Relaxed structures from a DFT study of BF3 adsorbed on dried amorphous SiO2, with strained, exposed Si and 1.4 free OH per nm²

They can include metastable forms and reference structures, such as a clean host or a free molecule. Learned potentials proposed many of the starting structures, and made any amorphous part.

A slab (BF3H8O58Si29), relaxed in r2SCAN+rVV10 with the first 34 atoms held:
99
Lattice="12.0481 0 0 -0.1842 12.0409 0 0 0 27" pbc="T T F"
H 6.495 8.504 5
H 1.397 2.37 5.221
H 5.891 4.253 5.189
H 11.44 11.547 5.236
O 0.269 11.591 5.618
O 0.771 2.226 5.933
O 8.161 3.645 6.092
H 10.633 4.226 6.212
Si 6.606 3.958 6.436
Si 6.571 8.685 6.449
Si 0.771 0.764 6.654
O 7.192 10.182 6.744
H 2.94 4.14 6.884
Si 9.444 3.98 7.027
O 5.941 2.668 7.147
O 7.549 7.546 7.092
O 5.076 8.57 7.086
O 2.237 0.405 7.21
O 6.488 5.182 7.481
O 9.145 0.083 7.704
O 11.695 0.874 7.784
O 9.067 5.368 7.81
O 3.884 10.753 7.875
O 9.703 2.679 7.951
Si 7.654 6.183 7.968
Si 7.948 10.878 8
Si 3.326 0.06 8.346
Si 10.2 1.178 8.301
Si 4.285 9.267 8.312
O 8.806 9.659 8.647
O 2.967 8.441 8.835
O 6.863 11.426 9.101
O 5.329 9.28 9.562
O 2.308 11.819 9.685
Si 3.095 4.3 8.36
O 3.191 5.892 8.521
O 4.486 1.128 8.638
Si 5.391 2.444 8.633
O 4.454 3.685 9.035
O 1.854 3.673 9.197
O 6.737 2.312 9.55
O 7.366 6.406 9.544
Si 2.871 7.031 9.599
O 10.371 1.084 9.89
O 1.402 6.746 10.222
Si 9.118 9.478 10.247
O 10.57 10.095 10.543
O 9.142 3.198 10.654
O 11.833 3.224 10.67
Si 1.411 3.352 10.735
O 4.078 7.129 10.688
Si 7.037 11.547 10.705
Si 7.713 2.469 10.801
O 8.999 7.964 10.777
Si 10.527 2.346 10.894
Si 7.696 7.009 11.012
Si 5.015 8.434 10.967
Si 1.982 0.314 11.135
O 7.968 10.301 11.073
O 8.181 0.852 11.229
O 2.101 1.944 11.155
O 0.243 11.947 11.366
O 6.433 7.901 11.518
O 5.737 11.887 11.598
O 1.765 4.641 11.68
Si 1.151 6.171 11.734
Si 11.266 10.783 11.845
O 6.895 3.08 12.008
O 4.241 9.405 11.991
O 8.003 5.884 12.124
O 2.724 11.636 12.247
O 11.683 6.091 12.309
O 10.478 1.67 12.369
O 0.139 9.643 12.516
O 1.835 7.365 12.623
O 9.986 11.324 12.74
Si 9.042 0.473 12.915
Si 3.491 10.424 13.009
Si 6.121 0.042 13.274
F 0.545 2.188 13.332
Si 1.075 8.619 13.369
O 7.507 11.604 13.42
B 11.264 2.104 13.648
Si 7.251 2.724 13.566
O 8.578 1.825 13.732
Si 8.188 5.691 13.747
O 6.05 1.595 13.849
O 2.36 9.56 13.847
Si 11.348 6.354 13.916
O 4.718 11.161 13.852
F 10.77 3.343 14.024
O 9.738 6.106 14.076
O 7.617 4.189 14.173
O -0.065 7.849 14.275
F 10.992 1.12 14.571
O 7.218 6.678 14.582
H 7.547 7.547 14.816
H 11.907 4.471 14.882
O 0.141 5.393 14.894

A slab (BF3H8O58Si29), relaxed in r2SCAN+rVV10 with the first 34 atoms held:
99
Lattice="12.0481 0 0 -0.1842 12.0409 0 0 0 27" pbc="T T F"
H 6.495 8.504 5
H 1.397 2.37 5.221
H 5.891 4.253 5.189
H 11.44 11.547 5.236
O 0.269 11.591 5.618
O 0.771 2.226 5.933
O 8.161 3.645 6.092
H 10.633 4.226 6.212
Si 6.606 3.958 6.436
Si 6.571 8.685 6.449
Si 0.771 0.764 6.654
O 7.192 10.182 6.744
H 2.94 4.14 6.884
Si 9.444 3.98 7.027
O 5.941 2.668 7.147
O 7.549 7.546 7.092
O 5.076 8.57 7.086
O 2.237 0.405 7.21
O 6.488 5.182 7.481
O 9.145 0.083 7.704
O 11.695 0.874 7.784
O 9.067 5.368 7.81
O 3.884 10.753 7.875
O 9.703 2.679 7.951
Si 7.654 6.183 7.968
Si 7.948 10.878 8
Si 3.326 0.06 8.346
Si 10.2 1.178 8.301
Si 4.285 9.267 8.312
O 8.806 9.659 8.647
O 2.967 8.441 8.835
O 6.863 11.426 9.101
O 5.329 9.28 9.562
O 2.308 11.819 9.685
Si 2.932 4.264 8.378
Si 5.339 2.514 8.624
O 3.025 5.857 8.565
O 4.499 1.134 8.661
O 4.298 3.67 9.018
O 1.695 3.577 9.227
O 6.671 2.729 9.515
O 7.407 6.448 9.542
Si 2.883 7.041 9.632
O 10.361 0.996 9.884
Si 9.23 9.566 10.231
O 1.474 6.771 10.385
O 10.772 9.997 10.45
O 4.143 7.134 10.664
Si 7.138 11.665 10.683
Si 7.68 2.65 10.751
Si 1.338 3.205 10.789
O 9.22 3.189 10.773
O 9.051 8.062 10.78
O 7.962 1.076 10.951
O 11.806 2.903 11.017
Si 7.762 7.098 10.976
Si 5.071 8.446 10.959
Si 10.41 2.087 11.072
O 8.232 10.54 11.081
Si 2.083 0.245 11.178
O 2.141 1.87 11.255
O 6.507 7.979 11.496
O 0.388 11.774 11.475
O 1.764 4.498 11.696
Si 11.704 10.353 11.721
O 5.852 11.79 11.676
Si 1.27 6.045 11.825
O 6.936 3.333 11.989
O 0.795 9.225 11.976
O 4.351 9.388 12.04
O 8.076 5.998 12.104
O 2.881 11.621 12.272
O 10.184 1.221 12.442
O 11.779 6.049 12.352
O 2.091 7.027 12.855
O 10.716 10.374 13.017
Si 3.659 10.434 13.055
Si 6.199 0.19 13.274
Si 1.404 8.451 13.283
O 7.631 11.95 13.55
Si 9.125 0.901 13.636
Si 7.163 3.042 13.562
Si 8.165 5.934 13.729
O 6.055 1.78 13.756
Si 11.373 6.439 13.896
O 2.545 9.495 13.869
O 4.847 11.245 13.905
O 8.56 2.362 14.022
O 9.767 6.191 14.068
O 0.041 7.944 14.116
O 7.38 4.545 14.187
B 10.778 10.123 14.346
O 7.35 7.101 14.49
H 7.828 7.911 14.686
F 9.993 0.328 14.821
F 9.755 9.524 14.941
O 0.083 5.508 14.982
F 11.813 10.502 15.077
H 11.69 4.71 15.278
